Relaxed crystal structures

CuB3P2S2 (P-4m2), relaxed in HSE06:
{"group": "P-4m2", "cell": {"a": 3.221, "c": 9.975}, "sites": [["Cu", "1a", 0, 0, 0], ["S", "2g", 0, 0.5, 0.1622], ["B", "2f", 0.5, 0.5, 0.2742], ["P", "2g", 0, 0.5, 0.6132], ["B", "1d", 0, 0, 0.5]]}

LiBTe2 (I-42d), relaxed in HSE06:
{"group": "I-42d", "cell": {"a": 6.157, "c": 9.767}, "sites": [["Li", "4a", 0, 0, 0], ["B", "4b", 0, 0, 0.5], ["Te", "8d", 0.3126, 0.25, 0.125]]}

CuBSe2 (Pna21), relaxed in HSE06:
{"group": "Pna2_1", "cell": {"a": 6.122, "b": 7.435, "c": 5.987}, "sites": [["Cu", "4a", 0.0872, 0.6252, 0.995], ["B", "4a", 0.0633, 0.1266, -0.0126], ["Se", "4a", 0.0545, 0.1023, 0.3377], ["Se", "4a", 0.1096, 0.6468, 0.3911]]}

Cu2B2TeSe3 (P21), relaxed in HSE06:
{"group": "P2_1", "cell": {"a": 7.571, "b": 6.077, "c": 6.335, "beta": 91.52}, "sites": [["Cu", "2a", 0.6396, 0.985, 0.1026], ["Cu", "2a", 0.8778, 1.015, 0.5901], ["B", "2a", 0.1168, 1.0054, 0.0706], ["B", "2a", 0.3738, 1.0053, 0.5489], ["Se", "2a", 0.1026, 0.3535, 0.0595], ["Se", "2a", 0.3974, 0.3519, 0.548], ["Te", "2a", 0.6446, 0.3962, 0.1087], ["Se", "2a", 0.8572, 0.4109, 0.6126]]}

AuBSe2 (Pna21), relaxed in HSE06:
{"group": "Pna2_1", "cell": {"a": 6.062, "b": 8.351, "c": 6.229}, "sites": [["Au", "4a", 0.1441, 0.7068, 0.985], ["B", "4a", 0.0552, 0.132, 0.9427], ["Se", "4a", 0.0424, 0.0739, 0.2777], ["Se", "4a", 0.1076, 0.6562, 0.3768]]}

Cu4B4TeSe7 (P1), relaxed in HSE06:
{"group": "P1", "cell": {"a": 7.507, "b": 6.03, "c": 6.229, "alpha": 89.99, "beta": 90.73, "gamma": 89.97}, "sites": [["Cu", "1a", 0.628, 0.975, 0.091], ["Cu", "1a", 0.3636, 0.5066, 0.9004], ["Cu", "1a", 0.8807, 1.004, 0.5855], ["Cu", "1a", 0.128, 0.5065, 0.4084], ["B", "1a", 0.1302, 0.9972, 0.0595], ["B", "1a", 0.8874, 0.4962, 0.9259], ["B", "1a", 0.3749, 0.9966, 0.564], ["B", "1a", 0.6281, 0.4968, 0.4523], ["Se", "1a", 0.1083, 0.3462, 0.0552], ["Se", "1a", 0.9035, 0.8457, 0.9411], ["Se", "1a", 0.3983, 0.345, 0.5551], ["Se", "1a", 0.6033, 0.8452, 0.4536], ["Te", "1a", 0.6435, 0.3907, 0.1045], ["Se", "1a", 0.352, 0.8986, 0.8863], ["Se", "1a", 0.8608, 0.401, 0.6076], ["Se", "1a", 0.1503, 0.9017, 0.3855]]}

Cu4B4TeSe7 (P1), relaxed in r2SCAN:
{"group": "P1", "cell": {"a": 7.456, "b": 6.032, "c": 6.239, "alpha": 89.99, "beta": 90.65, "gamma": 89.97}, "sites": [["Cu", "1a", 0.628, 0.975, 0.091], ["Cu", "1a", 0.3623, 0.5064, 0.8998], ["Cu", "1a", 0.8798, 0.0036, 0.5859], ["Cu", "1a", 0.1279, 0.5062, 0.4083], ["B", "1a", 0.1292, 0.9965, 0.0608], ["B", "1a", 0.8869, 0.4951, 0.9246], ["B", "1a", 0.3744, 0.9959, 0.5652], ["B", "1a", 0.6281, 0.4959, 0.4508], ["Se", "1a", 0.1094, 0.3477, 0.0583], ["Se", "1a", 0.9007, 0.847, 0.9379], ["Se", "1a", 0.3954, 0.3466, 0.5577], ["Se", "1a", 0.6053, 0.8466, 0.4502], ["Te", "1a", 0.6401, 0.3874, 0.1022], ["Se", "1a", 0.3539, 0.8951, 0.8886], ["Se", "1a", 0.8633, 0.3972, 0.6054], ["Se", "1a", 0.1469, 0.8982, 0.3881]]}

Cu3BSe4 (I-42m), relaxed in HSE06:
{"group": "I-42m", "cell": {"a": 5.322, "c": 10.59}, "sites": [["B", "2a", 0, 0, 0], ["Cu", "2b", 0, 0, 0.5], ["Cu", "4d", 0, 0.5, 0.25], ["Se", "8i", 0.2224, 0.2224, 0.1129]]}

Cu4B4TeSe7 (P2), relaxed in HSE06:
{"group": "P2", "cell": {"a": 9.693, "b": 5.346, "c": 5.415, "beta": 90.75}, "sites": [["Cu", "2e", 0.8639, 0.99, 0.7428], ["Cu", "2e", 0.3767, 0.5179, 0.2478], ["B", "2e", 0.1321, 0.5162, 0.7363], ["B", "2e", 0.3782, 0.018, 0.7482], ["Te", "1a", 0, 0.2983, 0], ["Se", "1b", 0, 0.7144, 0.5], ["Se", "1c", 0.5, 0.2152, 0], ["Se", "1d", 0.5, 0.8196, 0.5], ["Se", "2e", 0.7445, 0.2644, 0.456], ["Se", "2e", 0.7439, 0.7628, 0.0628]]}

Cu4B4TeSe7 (P1), relaxed in HSE06:
{"group": "P1", "cell": {"a": 7.525, "b": 6.071, "c": 6.161, "alpha": 90.32, "beta": 89.98, "gamma": 90.69}, "sites": [["Cu", "1a", 0.6252, 0.995, 0.0872], ["Cu", "1a", 0.3842, 0.498, 0.8996], ["Cu", "1a", 0.8718, 0.9961, 0.5844], ["Cu", "1a", 0.1212, 0.4945, 0.4348], ["B", "1a", 0.1273, 0.9665, 0.0621], ["B", "1a", 0.8583, 0.4929, 0.9281], ["B", "1a", 0.3724, 0.9828, 0.5603], ["B", "1a", 0.6216, 0.4855, 0.4295], ["Te", "1a", 0.1043, 0.3392, 0.0564], ["Se", "1a", 0.8936, 0.8353, 0.9413], ["Se", "1a", 0.3973, 0.3314, 0.5493], ["Se", "1a", 0.599, 0.8342, 0.4424], ["Se", "1a", 0.64, 0.3892, 0.1047], ["Se", "1a", 0.3544, 0.8857, 0.8866], ["Se", "1a", 0.8431, 0.3904, 0.6059], ["Se", "1a", 0.1453, 0.8839, 0.3928]]}
